Relaxed structures: Immm V3B4(001) on Pnma BaI2(100)

13 cells of V3B4(001) on 2 of BaI2(100), with [320] along [010]; the film is strained by −0.7% and −2.4% in the plane and +0.7% along its normal. The learned potential PET-MAD placed the film on the substrate, for up to three pairs of terminations. DFT then relaxed up to 6 Å on each side of the interface, with the rest of the substrate held and the rest of the film rigid, and the same atoms of each slab alone.

The interface (104 B, 20 Ba, 40 I and 78 V atoms), relaxed in r2SCAN+rVV10:
242
Lattice="10.5702 0 0 0 10.6961 0 0 0 48" pbc="T T F"
I 1.314 3.275 6.782
I 6.599 3.275 6.782
I 1.319 9.797 7.07
I 6.604 9.797 7.07
Ba 3.964 1.342 8.261
Ba 9.249 1.342 8.261
Ba 1.319 6.674 8.613
Ba 6.604 6.674 8.613
I 3.966 4.678 9.43
I 9.251 4.678 9.43
I 3.97 8.885 10.31
I 9.255 8.885 10.31
I 1.318 1.715 10.879
I 6.604 1.715 10.879
I 1.321 6.096 11.982
I 6.606 6.096 11.982
Ba 3.964 4.068 12.947
Ba 9.249 4.068 12.947
Ba 1.321 9.416 12.915
Ba 6.606 9.416 12.915
I 3.964 0.748 13.88
I 9.249 0.748 13.88
I 3.964 7.145 14.917
I 9.249 7.145 14.917
I 1.321 3.551 15.393
I 6.606 3.551 15.393
I 1.321 9.948 16.43
I 6.606 9.948 16.43
Ba 3.964 1.28 17.395
Ba 9.249 1.28 17.395
Ba 1.321 6.629 17.363
Ba 6.606 6.629 17.363
I 3.964 4.6 18.328
I 9.249 4.6 18.328
I 3.964 8.899 19.365
I 9.249 8.899 19.365
I 1.321 1.797 19.841
I 6.606 1.797 19.841
I 1.321 6.096 20.878
I 6.606 6.096 20.878
Ba 3.964 4.068 21.843
Ba 9.249 4.068 21.843
Ba 1.321 9.416 21.81
Ba 6.606 9.416 21.81
I 3.964 0.748 22.775
I 9.249 0.748 22.775
I 3.977 7.124 23.727
I 9.177 7.123 23.764
I 1.231 3.553 24.264
I 6.569 3.506 24.45
I 1.296 10.049 25.276
I 6.711 9.979 25.327
Ba 1.26 6.66 26.095
Ba 6.513 6.564 26.217
Ba 9.285 1.393 26.276
Ba 4.027 1.176 26.369
I 3.563 4.456 27.379
I 9.298 4.673 27.38
I 3.916 8.447 27.485
I 9.334 8.589 27.738
V 5.625 0.614 29.847
V 1.514 1.418 29.834
V 7.981 2.261 29.839
V 3.975 3.082 29.794
V 10.451 3.867 29.804
V 2.362 5.513 29.802
V 8.825 6.37 29.793
V 4.79 7.185 29.811
V 0.646 8.01 29.807
V 7.281 8.829 29.847
V 3.163 9.667 29.808
V 9.644 10.412 29.815
V 6.394 4.716 29.862
B 3.563 1.014 30.434
B 10.045 1.82 30.425
B 1.916 3.473 30.444
B 0.314 5.933 30.429
B 2.721 7.585 30.444
B 7.628 0.19 30.471
B 5.984 2.667 30.483
B 8.417 4.308 30.498
B 4.379 5.144 30.493
B 6.809 6.774 30.464
B 5.214 9.244 30.453
B 1.12 10.051 30.453
B 9.247 8.392 30.61
B 2.333 0.201 31.373
B 8.84 1.017 31.367
B 4.775 1.821 31.379
B 0.703 2.637 31.371
B 7.2 3.482 31.401
B 3.142 4.3 31.367
B 9.662 5.119 31.359
B 5.601 5.949 31.396
B 1.515 6.766 31.36
B 8.006 7.58 31.414
B 3.964 8.416 31.351
B 10.488 9.238 31.404
B 6.412 10.062 31.387
V 0.304 0.597 32.272
V 6.808 1.417 32.284
V 2.742 2.243 32.264
V 9.245 3.064 32.269
V 5.173 3.886 32.277
V 1.112 4.711 32.261
V 7.62 5.537 32.283
V 3.557 6.359 32.265
V 10.061 7.166 32.278
V 5.996 8.001 32.278
V 1.934 8.828 32.266
V 8.437 9.655 32.286
V 4.367 10.472 32.265
B 2.336 0.188 33.124
B 8.842 1.011 33.127
B 4.771 1.829 33.129
B 0.708 2.651 33.122
B 7.211 3.477 33.137
B 3.143 4.302 33.121
B 9.657 5.12 33.122
B 5.587 5.947 33.136
B 1.523 6.766 33.12
B 8.023 7.586 33.146
B 3.96 8.413 33.115
B 10.474 9.233 33.138
B 6.4 10.059 33.133
B 7.621 0.188 34.071
B 3.554 1.008 34.065
B 10.06 1.83 34.065
B 5.991 2.651 34.071
B 1.927 3.476 34.06
B 8.435 4.299 34.065
B 4.364 5.122 34.065
B 0.304 5.942 34.064
B 6.804 6.767 34.076
B 2.742 7.591 34.058
B 9.249 8.412 34.07
B 5.178 9.235 34.062
B 1.119 10.061 34.067
V 5.587 0.596 34.753
V 1.522 1.419 34.753
V 8.026 2.242 34.753
V 3.961 3.065 34.753
V 10.466 3.888 34.753
V 6.4 4.71 34.753
V 2.335 5.533 34.753
V 8.84 6.356 34.753
V 4.774 7.179 34.753
V 0.709 8.002 34.753
V 7.213 8.824 34.753
V 3.148 9.647 34.753
V 9.653 10.47 34.753
V 7.619 0.186 36.39
V 3.554 1.009 36.39
V 10.059 1.831 36.39
V 5.993 2.654 36.39
V 1.928 3.477 36.39
V 8.432 4.3 36.39
V 4.367 5.122 36.39
V 0.301 5.945 36.39
V 6.806 6.768 36.39
V 2.741 7.591 36.39
V 9.246 8.414 36.39
V 5.18 9.236 36.39
V 1.115 10.059 36.39
B 5.587 0.597 37.078
B 1.521 1.42 37.078
B 8.026 2.242 37.078
B 3.961 3.065 37.078
B 10.466 3.888 37.078
B 6.4 4.711 37.078
B 2.335 5.534 37.078
B 8.839 6.356 37.078
B 4.774 7.179 37.078
B 0.708 8.002 37.078
B 7.213 8.825 37.078
B 3.148 9.648 37.078
B 9.652 10.47 37.078
B 0.302 0.596 38.012
B 6.806 1.419 38.012
B 2.741 2.242 38.012
B 9.246 3.064 38.012
B 5.18 3.887 38.012
B 1.115 4.71 38.012
B 7.619 5.533 38.012
B 3.554 6.356 38.012
B 10.059 7.178 38.012
B 5.993 8.001 38.012
B 1.928 8.824 38.012
B 8.432 9.647 38.012
B 4.367 10.469 38.012
V 2.335 0.185 38.845
V 8.84 1.008 38.845
V 4.774 1.83 38.845
V 0.709 2.653 38.845
V 7.213 3.476 38.845
V 3.148 4.299 38.845
V 9.653 5.122 38.845
V 5.587 5.944 38.845
V 1.522 6.767 38.845
V 8.026 7.59 38.845
V 3.961 8.413 38.845
V 10.466 9.235 38.845
V 6.4 10.058 38.845
B 0.303 0.595 39.747
B 6.807 1.418 39.747
B 2.742 2.241 39.747
B 9.247 3.064 39.747
B 5.181 3.886 39.747
B 1.116 4.709 39.747
B 7.62 5.532 39.747
B 3.555 6.355 39.747
B 10.06 7.178 39.747
B 5.994 8 39.747
B 1.929 8.823 39.747
B 8.434 9.646 39.747
B 4.368 10.469 39.747
B 5.589 0.594 40.712
B 1.524 1.417 40.712
B 8.029 2.24 40.712
B 3.963 3.063 40.712
B 10.468 3.885 40.712
B 6.403 4.708 40.712
B 2.337 5.531 40.712
B 8.842 6.354 40.712
B 4.776 7.177 40.712
B 0.711 7.999 40.712
B 7.216 8.822 40.712
B 3.15 9.645 40.712
B 9.655 10.468 40.712
V 7.622 0.185 41.255
V 3.556 1.008 41.255
V 10.061 1.83 41.255
V 5.995 2.653 41.255
V 1.93 3.476 41.255
V 8.435 4.299 41.255
V 4.369 5.122 41.255
V 0.304 5.944 41.255
V 6.809 6.767 41.255
V 2.743 7.59 41.255
V 9.248 8.413 41.255
V 5.183 9.235 41.255
V 1.117 10.058 41.255

The strained slab of Immm V3B4(001) alone (104 B and 78 V atoms), relaxed in r2SCAN+rVV10:
182
Lattice="10.5702 0 0 0 10.6961 0 0 0 25.6" pbc="T T F"
V 5.577 0.592 7.078
V 1.511 1.415 7.078
V 8.016 2.238 7.078
V 3.95 3.061 7.078
V 10.455 3.884 7.078
V 6.39 4.706 7.078
V 2.324 5.529 7.078
V 8.829 6.352 7.078
V 4.764 7.175 7.078
V 0.698 7.997 7.078
V 7.203 8.82 7.078
V 3.137 9.643 7.078
V 9.642 10.466 7.078
B 7.609 0.181 7.667
B 3.544 1.004 7.667
B 10.049 1.826 7.667
B 5.983 2.649 7.667
B 1.918 3.472 7.667
B 8.423 4.295 7.667
B 4.357 5.118 7.667
B 0.292 5.94 7.667
B 6.796 6.763 7.667
B 2.731 7.586 7.667
B 9.236 8.409 7.667
B 5.17 9.232 7.667
B 1.105 10.054 7.667
B 2.324 0.181 8.604
B 8.829 1.004 8.604
B 4.764 1.826 8.604
B 0.698 2.649 8.604
B 7.203 3.472 8.604
B 3.137 4.295 8.604
B 9.642 5.118 8.604
B 5.577 5.94 8.604
B 1.511 6.763 8.604
B 8.016 7.586 8.604
B 3.95 8.409 8.604
B 10.455 9.232 8.604
B 6.39 10.054 8.604
V 0.292 0.592 9.502
V 6.796 1.415 9.502
V 2.731 2.238 9.502
V 9.236 3.06 9.502
V 5.17 3.883 9.502
V 1.105 4.706 9.502
V 7.609 5.529 9.502
V 3.544 6.352 9.502
V 10.049 7.174 9.502
V 5.983 7.997 9.502
V 1.918 8.82 9.502
V 8.423 9.643 9.502
V 4.357 10.466 9.502
B 2.324 0.181 10.354
B 8.829 1.004 10.354
B 4.764 1.826 10.354
B 0.698 2.649 10.354
B 7.203 3.472 10.354
B 3.137 4.295 10.354
B 9.642 5.117 10.354
B 5.577 5.94 10.354
B 1.511 6.763 10.354
B 8.016 7.586 10.354
B 3.95 8.409 10.354
B 10.455 9.231 10.354
B 6.39 10.054 10.354
B 7.609 0.181 11.29
B 3.544 1.004 11.29
B 10.049 1.826 11.29
B 5.983 2.649 11.29
B 1.918 3.472 11.29
B 8.423 4.295 11.29
B 4.357 5.117 11.29
B 0.292 5.94 11.29
B 6.796 6.763 11.29
B 2.731 7.586 11.29
B 9.236 8.409 11.29
B 5.17 9.231 11.29
B 1.105 10.054 11.29
V 5.577 0.592 11.979
V 1.511 1.415 11.979
V 8.016 2.238 11.979
V 3.951 3.06 11.979
V 10.455 3.883 11.979
V 6.39 4.706 11.979
V 2.324 5.529 11.979
V 8.829 6.352 11.979
V 4.764 7.174 11.979
V 0.698 7.997 11.979
V 7.203 8.82 11.979
V 3.137 9.643 11.979
V 9.642 10.466 11.979
V 7.609 0.181 13.616
V 3.543 1.004 13.616
V 10.048 1.827 13.616
V 5.983 2.65 13.616
V 1.917 3.473 13.616
V 8.422 4.295 13.616
V 4.356 5.118 13.616
V 0.291 5.941 13.616
V 6.796 6.764 13.616
V 2.73 7.586 13.616
V 9.235 8.409 13.616
V 5.17 9.232 13.616
V 1.104 10.055 13.616
B 5.576 0.593 14.304
B 1.511 1.415 14.304
B 8.016 2.238 14.304
B 3.95 3.061 14.304
B 10.455 3.884 14.304
B 6.39 4.707 14.304
B 2.324 5.529 14.304
B 8.829 6.352 14.304
B 4.763 7.175 14.304
B 0.698 7.998 14.304
B 7.203 8.82 14.304
B 3.137 9.643 14.304
B 9.642 10.466 14.304
B 0.291 0.592 15.238
B 6.796 1.414 15.238
B 2.73 2.237 15.238
B 9.235 3.06 15.238
B 5.17 3.883 15.238
B 1.104 4.706 15.238
B 7.609 5.528 15.238
B 3.543 6.351 15.238
B 10.048 7.174 15.238
B 5.983 7.997 15.238
B 1.917 8.819 15.238
B 8.422 9.642 15.238
B 4.356 10.465 15.238
V 2.324 0.18 16.071
V 8.829 1.003 16.071
V 4.764 1.826 16.071
V 0.698 2.649 16.071
V 7.203 3.472 16.071
V 3.137 4.294 16.071
V 9.642 5.117 16.071
V 5.577 5.94 16.071
V 1.511 6.763 16.071
V 8.016 7.585 16.071
V 3.95 8.408 16.071
V 10.455 9.231 16.071
V 6.39 10.054 16.071
B 0.292 0.591 16.973
B 6.797 1.414 16.973
B 2.731 2.237 16.973
B 9.236 3.059 16.973
B 5.171 3.882 16.973
B 1.105 4.705 16.973
B 7.61 5.528 16.973
B 3.544 6.351 16.973
B 10.049 7.173 16.973
B 5.984 7.996 16.973
B 1.918 8.819 16.973
B 8.423 9.642 16.973
B 4.357 10.464 16.973
B 5.579 0.59 17.939
B 1.514 1.413 17.939
B 8.018 2.236 17.939
B 3.953 3.058 17.939
B 10.457 3.881 17.939
B 6.392 4.704 17.939
B 2.327 5.527 17.939
B 8.831 6.349 17.939
B 4.766 7.172 17.939
B 0.7 7.995 17.939
B 7.205 8.818 17.939
B 3.14 9.641 17.939
B 9.644 10.463 17.939
V 7.611 0.18 18.481
V 3.546 1.003 18.481
V 10.05 1.826 18.481
V 5.985 2.649 18.481
V 1.92 3.472 18.481
V 8.424 4.294 18.481
V 4.359 5.117 18.481
V 0.293 5.94 18.481
V 6.798 6.763 18.481
V 2.733 7.585 18.481
V 9.237 8.408 18.481
V 5.172 9.231 18.481
V 1.107 10.054 18.481

The interface (104 B, 20 Ba, 40 I and 78 V atoms), relaxed in r2SCAN+rVV10:
242
Lattice="10.5702 0 0 0 10.6961 0 0 0 50.4" pbc="T T F"
I 3.967 7.319 7.47
I 9.253 7.319 7.47
I 1.327 10.52 8.371
I 6.612 10.52 8.371
Ba 1.323 7.028 9.549
Ba 6.608 7.028 9.549
Ba 3.968 1.18 9.979
Ba 9.253 1.18 9.979
I 3.965 4.558 10.423
I 9.25 4.558 10.423
I 3.965 8.873 11.657
I 9.25 8.873 11.657
I 1.325 1.843 12.264
I 6.61 1.843 12.264
I 1.321 6.096 13.146
I 6.606 6.096 13.146
Ba 3.964 4.068 14.111
Ba 9.249 4.068 14.111
Ba 1.321 9.416 14.079
Ba 6.606 9.416 14.079
I 3.964 0.748 15.044
I 9.249 0.748 15.044
I 3.964 7.145 16.081
I 9.249 7.145 16.081
I 1.321 3.551 16.557
I 6.606 3.551 16.557
I 1.321 9.948 17.594
I 6.606 9.948 17.594
Ba 1.321 6.629 18.526
Ba 6.606 6.629 18.526
Ba 3.964 1.28 18.559
Ba 9.249 1.28 18.559
I 3.964 4.6 19.491
I 9.249 4.6 19.491
I 3.964 8.899 20.529
I 9.249 8.899 20.529
I 1.321 1.797 21.004
I 6.606 1.797 21.004
I 1.321 6.096 22.041
I 6.606 6.096 22.041
Ba 3.964 4.068 23.006
Ba 9.249 4.068 23.006
Ba 1.321 9.416 22.974
Ba 6.606 9.416 22.974
I 3.964 0.748 23.939
I 9.249 0.748 23.939
I 9.27 6.996 25.118
I 3.928 7.075 25.075
I 6.627 3.601 25.54
I 1.291 3.565 25.56
I 6.628 9.84 26.475
I 1.22 9.869 26.55
Ba 9.216 1.559 27.226
Ba 3.875 1.331 27.286
Ba 1.354 6.657 27.708
Ba 6.576 6.671 27.795
I 3.925 4.626 28.652
I 9.268 4.816 28.936
I 6.553 1.667 29.214
I 1.22 1.63 29.469
V 7.281 0.216 31.484
V 3.13 1.027 31.525
V 5.649 2.67 31.537
V 1.568 3.437 31.546
V 8.094 4.332 31.49
V 4.017 5.158 31.462
V 10.503 5.958 31.474
V 6.443 6.855 31.524
V 2.392 7.607 31.523
V 8.828 8.421 31.51
V 4.811 9.198 31.493
V 0.771 10.147 31.485
V 9.763 1.838 31.555
B 5.209 0.604 32.124
B 3.616 3.073 32.145
B 6.047 4.741 32.12
B 1.975 5.537 32.12
B 8.469 6.388 32.136
B 0.338 8.034 32.108
B 2.786 9.658 32.14
B 9.294 10.49 32.145
B 7.697 2.268 32.157
B 10.119 3.902 32.158
B 4.41 7.194 32.167
B 6.839 8.873 32.166
B 1.166 1.432 32.31
B 9.701 7.202 33.043
B 1.558 8.842 33.048
B 10.496 0.597 33.106
B 6.452 1.429 33.053
B 2.405 2.272 33.109
B 8.894 3.095 33.069
B 4.819 3.93 33.056
B 0.76 4.741 33.058
B 7.259 5.556 33.05
B 3.187 6.371 33.063
B 5.626 8.03 33.088
B 8.078 9.662 33.075
B 4.008 10.474 33.052
V 9.297 5.147 33.95
V 1.164 6.789 33.949
V 1.979 0.193 33.975
V 8.479 1.023 33.966
V 4.418 1.849 33.958
V 0.349 2.681 33.979
V 6.849 3.499 33.955
V 2.792 4.328 33.957
V 5.229 5.966 33.955
V 7.664 7.609 33.962
V 3.593 8.432 33.962
V 10.102 9.249 33.954
V 6.042 10.081 33.955
B 10.509 0.611 34.834
B 6.447 1.438 34.809
B 2.389 2.264 34.834
B 8.884 3.09 34.818
B 4.823 3.91 34.811
B 0.756 4.736 34.814
B 7.26 5.553 34.809
B 3.192 6.376 34.814
B 9.699 7.199 34.806
B 5.633 8.024 34.821
B 1.566 8.841 34.81
B 8.073 9.667 34.819
B 4.009 10.487 34.812
B 5.228 0.616 35.749
B 7.665 2.263 35.75
B 6.041 4.732 35.75
B 8.48 6.376 35.749
B 0.348 8.02 35.748
B 1.163 1.438 35.762
B 3.606 3.089 35.757
B 10.105 3.913 35.756
B 1.975 5.555 35.752
B 4.413 7.198 35.754
B 6.853 8.844 35.756
B 2.789 9.663 35.755
B 9.29 10.485 35.76
V 7.26 0.205 36.441
V 3.195 1.028 36.441
V 9.7 1.851 36.441
V 5.634 2.674 36.441
V 1.569 3.496 36.441
V 8.073 4.319 36.441
V 4.008 5.142 36.441
V 10.513 5.965 36.441
V 6.447 6.787 36.441
V 2.382 7.61 36.441
V 8.886 8.433 36.441
V 4.821 9.256 36.441
V 0.755 10.079 36.441
V 5.227 0.617 38.078
V 1.161 1.44 38.078
V 7.666 2.263 38.078
V 3.601 3.086 38.078
V 10.105 3.909 38.078
V 6.04 4.731 38.078
V 1.974 5.554 38.078
V 8.479 6.377 38.078
V 4.414 7.2 38.078
V 0.348 8.022 38.078
V 6.853 8.845 38.078
V 2.788 9.668 38.078
V 9.292 10.491 38.078
B 7.26 0.206 38.766
B 3.195 1.028 38.766
B 9.699 1.851 38.766
B 5.634 2.674 38.766
B 1.568 3.497 38.766
B 8.073 4.32 38.766
B 4.008 5.142 38.766
B 10.512 5.965 38.766
B 6.447 6.788 38.766
B 2.381 7.611 38.766
B 8.886 8.434 38.766
B 4.821 9.256 38.766
B 0.755 10.079 38.766
B 1.975 0.205 39.7
B 8.479 1.028 39.7
B 4.414 1.85 39.7
B 0.348 2.673 39.7
B 6.853 3.496 39.7
B 2.788 4.319 39.7
B 9.292 5.141 39.7
B 5.227 5.964 39.7
B 1.161 6.787 39.7
B 7.666 7.61 39.7
B 3.601 8.433 39.7
B 10.105 9.255 39.7
B 6.04 10.078 39.7
V 10.513 0.616 40.532
V 6.447 1.439 40.532
V 2.382 2.262 40.532
V 8.886 3.085 40.532
V 4.821 3.907 40.532
V 0.755 4.73 40.532
V 7.26 5.553 40.532
V 3.195 6.376 40.532
V 9.7 7.199 40.532
V 5.634 8.021 40.532
V 1.569 8.844 40.532
V 8.073 9.667 40.532
V 4.008 10.49 40.532
B 1.976 0.204 41.435
B 8.48 1.027 41.435
B 4.415 1.85 41.435
B 0.349 2.672 41.435
B 6.854 3.495 41.435
B 2.789 4.318 41.435
B 9.293 5.141 41.435
B 5.228 5.964 41.435
B 1.163 6.786 41.435
B 7.667 7.609 41.435
B 3.602 8.432 41.435
B 10.106 9.255 41.435
B 6.041 10.078 41.435
B 7.262 0.203 42.4
B 3.197 1.026 42.4
B 9.702 1.849 42.4
B 5.636 2.671 42.4
B 1.571 3.494 42.4
B 8.076 4.317 42.4
B 4.01 5.14 42.4
B 10.515 5.963 42.4
B 6.449 6.785 42.4
B 2.384 7.608 42.4
B 8.889 8.431 42.4
B 4.823 9.254 42.4
B 0.758 10.076 42.4
V 5.229 0.616 42.943
V 1.164 1.439 42.943
V 7.668 2.262 42.943
V 3.603 3.085 42.943
V 10.108 3.907 42.943
V 6.042 4.73 42.943
V 1.977 5.553 42.943
V 8.482 6.376 42.943
V 4.416 7.199 42.943
V 0.351 8.021 42.943
V 6.856 8.844 42.943
V 2.79 9.667 42.943
V 9.295 10.49 42.943
